Relaxed crystal structures

MgMo2O7 (C2/c), relaxed in r2SCAN+U:
{"group": "C2/c", "cell": {"a": 8.926, "b": 10.626, "c": 9.26, "beta": 109.4}, "sites": [["Mg", "4e", 0, 0.1571, 0.25], ["Mo", "8f", 0.1559, 0.141, 0.6818], ["O", "4e", 0, 0.7829, 0.25], ["O", "8f", 0.1003, 0.1516, 0.4842], ["O", "8f", 0.1595, 0.2905, 0.2331], ["O", "8f", 0.1609, 0.0156, 0.2362]]}

MgMoO4 (P21/m), relaxed in r2SCAN+U:
{"group": "P2_1/m", "cell": {"a": 5.057, "b": 10.573, "c": 17.712, "beta": 91.32}, "sites": [["Mg", "2e", 0.1059, 0.25, 0.2523], ["Mg", "2e", 0.2449, 0.75, 0.2067], ["Mg", "4f", 0.752, 0.5762, 0.4721], ["Mg", "4f", 0.257, 0.5759, 0.0287], ["Mo", "4f", 0.2651, 0.5262, 0.3438], ["Mo", "4f", 0.7855, 0.5292, 0.1572], ["Mo", "2e", 0.7772, 0.25, 0.4429], ["Mo", "2e", 0.2791, 0.25, 0.0558], ["O", "2e", 0.8733, 0.25, 0.3502], ["O", "2e", 0.3468, 0.25, 0.1511], ["O", "2e", 0.0634, 0.25, 0.5062], ["O", "2e", 0.5663, 0.25, 0.9954], ["O", "4f", 0.5796, 0.1152, 0.4642], ["O", "4f", 0.0844, 0.1135, 0.0345], ["O", "4f", 0.0699, 0.4911, 0.4264], ["O", "4f", 0.5908, 0.4891, 0.0728], ["O", "4f", 0.0834, 0.6197, 0.2787], ["O", "4f", 0.5645, 0.6212, 0.2068], ["O", "4f", 0.3423, 0.3841, 0.2997], ["O", "4f", 0.8774, 0.3901, 0.2025], ["O", "4f", 0.548, 0.607, 0.3761], ["O", "4f", 0.0667, 0.6195, 0.1249]]}

MgMoO4 (P-1), relaxed in r2SCAN+U:
{"group": "P-1", "cell": {"a": 6.935, "b": 8.367, "c": 9.695, "alpha": 96.25, "beta": 107.08, "gamma": 101.7}, "sites": [["Mg", "2i", 0.7531, 0.6975, 0.408], ["Mg", "2i", 0.4647, 0.8875, 0.2132], ["Mg", "2i", 0.9647, 0.3078, 0.0081], ["Mo", "2i", 0.0062, 0.992, 0.2563], ["Mo", "2i", 0.1989, 0.6035, 0.3399], ["Mo", "2i", 0.523, 0.2998, 0.1224], ["O", "2i", 0.6522, 0.4832, 0.2498], ["O", "2i", 0.2412, 0.4392, 0.4292], ["O", "2i", 0.0578, 0.7126, 0.4209], ["O", "2i", 0.16, 0.0969, 0.4295], ["O", "2i", 0.4508, 0.7306, 0.3572], ["O", "2i", 0.7635, 0.872, 0.2624], ["O", "2i", 0.5206, 0.1273, 0.2119], ["O", "2i", 0.1513, 0.8669, 0.1827], ["O", "2i", 0.3563, 0.7283, 0.0178], ["O", "2i", 0.2653, 0.3035, 0.0357], ["O", "2i", 0.9542, 0.1384, 0.1458], ["O", "2i", 0.0558, 0.5255, 0.1495]]}

MgMoO4 (P21/c), relaxed in r2SCAN+U:
{"group": "P2_1/c", "cell": {"a": 9.339, "b": 12.967, "c": 9.57, "beta": 90.04}, "sites": [["Mg", "4e", 0.474, 0.3792, 0.247], ["Mg", "4e", 0.9622, 0.1178, 0.253], ["Mg", "4e", 0.2723, 0.1893, 0.2191], ["Mo", "4e", 0.2483, 0.0011, 0.4666], ["Mo", "4e", 0.1003, 0.3542, 0.3996], ["Mo", "4e", 0.6102, 0.1415, 0.0983], ["O", "4e", 0.1144, 0.163, 0.0868], ["O", "4e", 0.5959, 0.3449, 0.4174], ["O", "4e", 0.1713, 0.0905, 0.3398], ["O", "4e", 0.6452, 0.4138, 0.1257], ["O", "4e", -0.0197, 0.2671, 0.3295], ["O", "4e", 0.4716, 0.2216, 0.1795], ["O", "4e", 0.3537, 0.4242, 0.078], ["O", "4e", 0.8785, 0.0649, 0.4334], ["O", "4e", 0.0533, 0.4788, 0.3507], ["O", "4e", 0.5708, 0.015, 0.1484], ["O", "4e", 0.2703, 0.3201, 0.3264], ["O", "4e", 0.7849, 0.169, 0.1515]]}

MgMoO4 (Pna21), relaxed in r2SCAN+U:
{"group": "Pna2_1", "cell": {"a": 9.384, "b": 9.516, "c": 12.998}, "sites": [["Mg", "4a", 0.4675, 0.9996, 0.379], ["Mg", "4a", 0.9675, 0.0067, 0.1156], ["Mg", "4a", 0.2676, 0.977, 0.1926], ["Mo", "4a", 0.2601, 0.2133, -0.0061], ["Mo", "4a", 0.101, 0.1493, 0.3562], ["Mo", "4a", 0.6098, 0.8533, 0.1437], ["O", "4a", 0.1203, 0.8345, 0.1616], ["O", "4a", 0.5889, 0.1689, 0.3418], ["O", "4a", 0.1774, 0.0921, 0.0853], ["O", "4a", 0.6465, 0.8854, 0.4028], ["O", "4a", 0.9932, 0.0672, 0.2648], ["O", "4a", 0.4663, 0.9249, 0.2209], ["O", "4a", 0.3582, 0.8256, 0.4305], ["O", "4a", 0.8824, 0.1868, 0.0636], ["O", "4a", 0.0561, 0.0979, 0.4817], ["O", "4a", 0.5667, 0.8956, 0.0179], ["O", "4a", 0.2774, 0.0853, 0.3221], ["O", "4a", 0.7761, 0.9228, 0.1693]]}

MgMoO4 (R-3c), relaxed in r2SCAN:
{"group": "R-3c", "cell": {"a": 9.359, "c": 21.288}, "sites": [["Mg", "6b", 0, 0, 0], ["Mg", "12c", 0, 0, 0.1352], ["Mo", "18e", 0.2944, 0, 0.25], ["O", "36f", 0.0163, 0.1732, 0.9316], ["O", "36f", 0.0206, 0.1939, 0.315]]}

MgMoO4 (I4132), relaxed in r2SCAN+U:
{"group": "I4_132", "cell": {"a": 12.683}, "sites": [["Mg", "8a", 0.125, 0.125, 0.125], ["Mg", "16e", 0.9917, 0.9917, 0.9917], ["Mo", "24f", 0.8892, 0, 0.25], ["O", "48i", 0.9745, 0.051, 0.149], ["O", "48i", 0.0555, 0.9557, 0.8495]]}
